Relaxed surfaces of CNi2Cu4 (P-3m1)

Miller indices refer to the conventional cell with roughly a = 2.5 Å, c = 27.0 Å. A slab's termination, or an adsorbate's site, needn't be the most stable one. Unless it was free, the lattice is the bulk crystal's, which may come from another functional.

A (0001) slab (2 C, 8 Cu and 4 Ni atoms, net moment 0.4 μB), relaxed in r2SCAN with the first 8 atoms held:
14
Lattice="2.5052 0 0 -1.2526 2.1696 0 0 0 38.9958" pbc="T T F"
Ni 0 0 11.332
Cu 1.253 0.723 13.385
Cu 0 1.446 15.464
Cu 0 0 17.539
Cu 1.253 0.723 19.614
Cu 0 1.446 21.69
Cu 0 0 23.765
Cu 1.253 0.723 25.84
C 0.695 1.045 7.309
C -0.548 1.763 7.305
Ni -0.022 1.459 9.35
Cu 0 1.446 27.918
Ni 2.505 0 29.97
Ni 1.252 0.724 31.916

A (10-12) slab (10 C, 40 Cu and 20 Ni atoms), relaxed in r2SCAN with the first 30 atoms held:
70
Lattice="2.5052 0 0 0 27.4294 0 0 0 26.9972" pbc="T T F"
Ni 1.253 0.753 11.358
Ni 0 23.588 11.355
Cu 1.253 11.088 11.549
C 0 25.788 11.707
Ni 1.253 21.545 11.76
Cu 0 8.925 11.935
Cu 0 19.403 12.149
Cu 1.253 6.762 12.321
Cu 1.253 17.236 12.534
Cu 0 4.594 12.706
Cu 0 15.072 12.92
Ni 1.253 2.452 13.095
C 0 25.639 13.148
Cu 1.253 12.909 13.306
Ni 0 0.409 13.5
Ni 1.253 23.245 13.497
Cu 0 10.745 13.691
C 1.253 25.445 13.849
Ni 0 21.201 13.902
Cu 1.253 8.582 14.077
Cu 1.253 19.06 14.291
Cu 0 6.418 14.463
Cu 0 16.892 14.676
Cu 1.253 4.251 14.848
Cu 1.253 14.729 15.062
Ni 0 2.109 15.238
C 1.253 25.295 15.29
Cu 0 12.566 15.448
Ni 1.253 0.066 15.643
Ni 0 22.901 15.639
Ni 0 24.399 7.384
Ni 1.253 22.245 7.542
Cu 0 20.099 7.852
Cu 1.253 17.933 8.231
Cu 0 15.774 8.615
C 0 25.688 8.837
Cu 1.253 13.612 9.004
Ni 1.253 23.862 9.334
Cu 0 11.45 9.401
C 1.253 25.91 9.535
Ni 0 21.824 9.646
Cu 1.253 9.286 9.791
Cu 1.253 19.711 9.999
Cu 0 7.114 10.182
Cu 0 17.567 10.379
Cu 1.253 4.935 10.565
Cu 1.253 15.412 10.761
Ni 0 2.791 11.03
C 1.253 26.087 11.008
Cu 0 13.252 11.149
Cu 1.253 10.402 15.848
Ni 1.253 20.863 15.967
C 0 24.996 15.989
Cu 0 8.242 16.236
Cu 0 18.719 16.432
Cu 1.253 6.087 16.618
Cu 1.253 16.539 16.815
Cu 0 3.942 16.998
Cu 0 14.367 17.206
Ni 1.253 1.829 17.351
C 0 25.173 17.462
Cu 1.253 12.204 17.597
Ni 0 27.22 17.663
Cu 0 10.041 17.993
C 1.253 25.394 18.16
Cu 1.253 7.879 18.382
Cu 0 5.72 18.766
Cu 1.253 3.554 19.145
Ni 0 1.408 19.455
Ni 1.253 26.684 19.613

A (10-11) slab (10 C, 40 Cu and 20 Ni atoms, net moment 0.1 μB), relaxed in r2SCAN with the first 42 atoms held:
70
Lattice="2.5052 0 0 1.2526 27.1707 0 0 0 28.92" pbc="T T F"
Ni 2.505 24.274 11.395
Cu 2.505 7.75 11.523
Cu 1.253 16.082 11.465
C 2.505 26.495 11.573
Cu 2.505 13.956 12.02
Ni 1.253 22.27 11.96
Cu 1.253 5.62 12.078
Cu 2.505 20.165 12.517
Ni 2.505 3.515 12.634
Cu 1.253 11.829 12.575
C 2.505 26.46 13.021
Cu 2.505 9.703 13.13
Cu 1.253 18.035 13.072
Ni 1.253 1.51 13.199
Cu 2.505 15.909 13.627
Ni 1.253 24.101 13.558
Cu 1.253 7.577 13.685
C 1.253 26.322 13.736
Ni 2.505 22.096 14.123
Cu 2.505 5.446 14.24
Cu 1.253 13.783 14.182
Cu 2.505 11.656 14.738
Cu 1.253 19.992 14.68
Ni 1.253 3.342 14.797
Cu 2.505 17.862 15.235
C 1.253 26.287 15.184
Cu 1.253 9.529 15.293
Ni 2.505 1.337 15.362
Ni 2.505 23.928 15.721
Cu 2.505 7.403 15.848
Cu 1.253 15.736 15.79
C 2.505 26.149 15.899
Cu 2.505 13.609 16.345
Ni 1.253 21.923 16.286
Cu 1.253 5.273 16.403
Cu 2.505 19.819 16.843
Cu 1.253 11.483 16.9
Ni 2.505 3.169 16.96
C 2.505 26.114 17.347
Cu 1.253 17.688 17.397
Ni 1.253 1.164 17.525
Cu 2.505 9.356 17.455
Ni 2.505 24.705 7.344
Ni 1.253 22.573 7.688
Cu 2.505 20.468 8.179
Cu 1.253 18.353 8.727
C 2.505 26.09 8.702
Cu 2.505 16.244 9.292
Ni 1.253 24.306 9.332
C 1.253 26.327 9.402
Ni 2.505 22.327 9.834
Cu 1.253 14.133 9.854
Cu 2.505 12.013 10.41
Cu 1.253 20.269 10.353
Cu 2.505 18.18 10.9
C 1.253 26.481 10.855
Cu 1.253 9.887 10.966
Cu 1.253 7.201 18.023
Cu 2.505 15.543 17.955
C 1.253 26.402 18.041
Cu 1.253 13.406 18.513
Cu 2.505 5.053 18.58
Ni 1.253 2.897 19.085
Cu 2.505 11.269 19.07
Ni 2.505 0.533 19.489
Cu 1.253 9.127 19.624
Cu 2.505 6.985 20.181
Cu 1.253 4.837 20.725
Ni 2.505 2.687 21.09
Ni 1.253 0.741 21.488

A (10-13) slab (10 C, 40 Cu and 20 Ni atoms), relaxed in r2SCAN with the first 28 atoms held:
70
Lattice="2.5052 0 0 1.2526 27.8551 0 0 0 24.5511" pbc="T T F"
Cu 2.505 10.806 10.275
Cu 1.253 8.619 10.493
Cu 2.505 6.433 10.712
Cu 1.253 4.242 10.929
C 2.505 25.697 10.879
Ni 1.253 23.284 11.042
Ni 2.505 2.077 11.152
Ni 2.505 21.215 11.289
Ni 1.253 0.009 11.399
Cu 1.253 19.05 11.513
C 1.253 25.45 11.563
Cu 2.505 16.86 11.73
Cu 1.253 14.673 11.948
Cu 2.505 12.486 12.166
Cu 1.253 10.299 12.385
Cu 2.505 8.112 12.603
Cu 1.253 5.926 12.821
Cu 2.505 3.735 13.039
C 1.253 25.19 12.988
Ni 2.505 22.777 13.152
Ni 1.253 1.57 13.262
Ni 1.253 20.708 13.399
Ni 1.253 27.357 13.509
Cu 2.505 18.543 13.622
C 2.505 24.943 13.672
Cu 1.253 16.353 13.839
Cu 2.505 14.166 14.058
Cu 1.253 11.979 14.276
Ni 1.253 0.591 7.304
Cu 1.253 20.036 7.301
Ni 2.505 22.146 7.269
Cu 2.505 17.869 7.503
Cu 1.253 15.694 7.711
C 1.253 27.249 7.787
Cu 2.505 13.518 7.932
Cu 1.253 11.338 8.161
Cu 2.505 9.154 8.384
Cu 1.253 6.963 8.605
Cu 2.505 4.77 8.805
C 1.253 26.297 8.809
Ni 2.505 23.824 9.002
Ni 1.253 2.632 9.05
Ni 1.253 21.708 9.241
Ni 2.505 0.592 9.373
Cu 2.505 19.542 9.406
C 2.505 25.792 9.398
Cu 1.253 17.363 9.607
Cu 2.505 15.182 9.823
Cu 1.253 12.997 10.045
Cu 2.505 9.788 14.506
Cu 1.253 7.604 14.728
Cu 2.505 5.422 14.944
Cu 1.253 3.244 15.145
Ni 1.253 22.194 15.178
C 2.505 24.849 15.153
Ni 2.505 1.077 15.31
Ni 2.505 20.154 15.501
Ni 2.505 26.816 15.549
Cu 1.253 18.015 15.746
C 1.253 24.344 15.742
Cu 2.505 15.822 15.946
Cu 1.253 13.631 16.167
Cu 2.505 11.448 16.39
Cu 1.253 9.268 16.619
Cu 2.505 7.091 16.84
C 1.253 23.391 16.764
Cu 1.253 4.916 17.048
Ni 2.505 22.195 17.247
Ni 1.253 0.639 17.282
Cu 2.505 2.75 17.25
